Relaxed structures: Fm-3m ZrB12(111) on Pm-3m Cu3Au(111)

1 cell of ZrB12(111) on 1 of Cu3Au(111), with [01-1] along [10-1]; the film is strained by +0.9% and +0.9% in the plane and +0.0% along its normal. The learned potential PET-MAD placed the film on the substrate, for up to three pairs of terminations. DFT then relaxed up to 6 Å on each side of the interface, with the rest of the substrate held and the rest of the film rigid, and the same atoms of each slab alone.

The interface (6 Au, 36 B, 18 Cu and 3 Zr atoms), relaxed in r2SCAN+rVV10:
63
Lattice="5.2693 0 0 -2.6347 4.5633 0 0 0 38.4" pbc="T T F"
Au 2.637 1.525 7.266
Cu 0.002 1.471 7.381
Cu -1.36 3.833 7.381
Cu 1.362 3.831 7.382
Cu 1.331 0.769 9.465
Cu 3.94 0.771 9.466
Au 0.002 3.044 9.482
Cu 2.636 3.032 9.464
Au 0.001 0.002 11.6
Cu 2.635 0.004 11.603
Cu 1.32 2.282 11.604
Cu 3.948 2.281 11.602
Cu 0.003 1.535 13.744
Au 2.63 1.525 13.725
Cu -1.303 3.796 13.747
Cu 1.308 3.795 13.744
Cu 3.948 0.764 15.824
Cu 1.335 0.761 15.871
Cu 2.643 3.028 15.873
Au 0.025 3.028 15.968
Au 5.228 0.028 17.899
Cu 2.6 0.077 18.013
Cu 3.87 2.278 18.015
Cu 1.27 2.313 18.572
B 0.45 0.774 20.007
B 2.155 0.766 19.985
B -0.471 2.331 19.969
B 3.053 2.321 19.985
B 0.385 3.813 19.969
B 2.193 3.794 20.007
B -0.474 1.304 21.425
B 3.034 1.295 21.434
B 1.273 4.329 21.424
Zr -1.349 3.825 21.951
B 0.394 1.79 22.785
B 2.177 1.79 22.786
B 1.286 3.334 22.784
B 0.395 0.756 24.23
B 2.18 0.758 24.23
B -0.503 2.3 24.233
B 3.07 2.306 24.231
B 0.388 3.849 24.229
B 2.176 3.853 24.229
B 1.289 1.275 25.678
B 0.391 2.817 25.68
B 2.173 2.824 25.678
Zr 3.919 0.783 26.363
B 1.286 0.291 27.037
B -0.46 3.309 27.04
B 3.026 3.313 27.04
B 0.392 0.807 28.486
B 2.173 0.808 28.488
B -0.458 2.279 28.488
B 3.023 2.28 28.487
B 0.431 3.82 28.491
B 2.131 3.82 28.49
B -1.352 2.82 29.946
B -2.226 4.331 29.948
B -0.484 4.332 29.949
Zr 1.276 2.301 30.39
B 3.114 0.327 31.171
B 4.718 0.328 31.172
B 3.916 1.717 31.179

The strained slab of Fm-3m ZrB12(111) alone (36 B and 3 Zr atoms), relaxed in r2SCAN+rVV10:
39
Lattice="5.2693 0 0 -2.6347 4.5633 0 0 0 25.6" pbc="T T F"
B 0.44 1.133 7.103
B 2.153 1.116 7.098
B -0.484 2.606 7.41
B 3.058 2.636 7.405
B 0.281 4.19 7.394
B 2.3 4.191 7.414
B -0.415 1.213 8.651
B 3.015 1.247 8.658
B 1.279 4.312 8.808
Zr -1.35 3.935 9.492
B 0.407 1.746 10.085
B 2.186 1.764 10.08
B 1.282 3.294 10.133
B 0.398 0.752 11.553
B 2.183 0.754 11.552
B -0.5 2.295 11.555
B 3.073 2.302 11.553
B 0.391 3.845 11.551
B 2.179 3.849 11.552
B 1.292 1.271 13
B 0.394 2.812 13.002
B 2.176 2.82 13.001
Zr 3.922 0.779 13.685
B 1.289 0.287 14.36
B -0.457 3.305 14.363
B 3.029 3.309 14.362
B 0.395 0.803 15.808
B 2.176 0.804 15.81
B -0.455 2.275 15.81
B 3.026 2.276 15.81
B 0.434 3.816 15.813
B 2.134 3.815 15.812
B -1.349 2.816 17.268
B -2.223 4.327 17.27
B -0.481 4.327 17.271
Zr 1.279 2.297 17.712
B 3.117 0.323 18.493
B 4.721 0.324 18.494
B 3.919 1.712 18.501

The interface (6 Au, 36 B, 18 Cu and 3 Zr atoms), relaxed in r2SCAN+rVV10:
63
Lattice="5.2693 0 0 -2.6347 4.5633 0 0 0 38.4" pbc="T T F"
Au 2.637 1.525 7.238
Cu 0.002 1.471 7.352
Cu -1.36 3.833 7.353
Cu 1.362 3.831 7.354
Cu 1.331 0.769 9.437
Cu 3.94 0.771 9.438
Cu 2.636 3.032 9.436
Au 0.002 3.044 9.454
Au 0.001 0.002 11.572
Cu 2.635 0.004 11.574
Cu 1.32 2.282 11.575
Cu 3.948 2.281 11.573
Cu -0.002 1.524 13.708
Au 2.635 1.521 13.717
Cu -1.316 3.803 13.705
Cu 1.315 3.803 13.708
Cu 1.314 0.764 15.857
Cu 3.948 0.763 15.86
Au -0.006 3.046 15.859
Cu 2.63 3.043 15.858
Cu -1.309 2.287 18.014
Cu 1.297 2.292 18.012
Au -2.632 4.561 18.018
Cu -0.001 4.551 18.014
B 1.755 1.028 19.701
B 3.486 1.027 19.706
B 2.623 2.527 19.703
Zr -0.003 3.036 20.58
B 0.877 0.517 21.055
B 4.367 0.518 21.052
B 2.624 3.543 21.057
B 1.776 0.005 22.52
B 3.475 0.001 22.513
B 4.368 1.548 22.515
B 0.883 1.551 22.511
B 1.729 3.019 22.513
B 3.516 3.018 22.523
B 0.001 1.025 23.962
B -1.74 4.046 23.969
B 1.746 4.045 23.96
Zr 2.637 1.519 24.64
B 0.004 2.011 25.325
B -0.889 3.556 25.323
B 0.894 3.556 25.323
B 1.74 0.022 26.775
B 3.526 0.026 26.77
B 0.897 1.495 26.773
B 4.381 1.491 26.772
B 1.789 3.042 26.771
B 3.487 3.036 26.772
B -0.872 2.531 28.203
B 0.909 2.522 28.247
B 0.025 4.068 28.222
Zr 5.199 0.007 28.816
B 3.533 2.031 29.545
B 2.708 0.502 29.596
B 1.777 2.038 29.661
B 1.527 0.068 30.872
B 3.236 3.11 30.872
B 4.233 1.445 31.065
B 0.666 1.514 31.056
B 1.556 3.082 31.156
B 0.714 4.553 31.2

The strained slab of Fm-3m ZrB12(111) alone (36 B and 3 Zr atoms), relaxed in r2SCAN+rVV10:
39
Lattice="5.2693 0 0 -2.6347 4.5633 0 0 0 25.6" pbc="T T F"
B 1.804 1.072 7.104
B 3.413 1.064 7.13
B 2.604 2.458 7.111
Zr 0.001 3.032 7.859
B 0.857 0.507 8.338
B 4.38 0.51 8.342
B 2.622 3.561 8.342
B 1.767 0.004 9.8
B 4.366 1.549 9.8
B 0.875 1.553 9.789
B 1.723 3.022 9.792
B 3.511 3.022 9.805
B 0.837 4.562 9.796
B -0.002 1.029 11.248
B 1.739 4.044 11.247
B -1.745 4.047 11.255
Zr 2.633 1.519 11.928
B 0 2.011 12.613
B -0.893 3.555 12.611
B 0.89 3.555 12.61
B 1.735 0.022 14.062
B 3.522 0.025 14.058
B 0.892 1.495 14.06
B 4.377 1.491 14.059
B 1.785 3.042 14.059
B 3.483 3.036 14.06
B -0.876 2.531 15.491
B 0.905 2.522 15.534
B 0.021 4.067 15.509
Zr 5.194 0.007 16.103
B 3.529 2.03 16.833
B 2.704 0.502 16.884
B 1.773 2.037 16.949
B 1.523 0.067 18.16
B 3.232 3.11 18.16
B 0.662 1.513 18.344
B 4.229 1.444 18.353
B 1.552 3.082 18.444
B 0.71 4.552 18.487
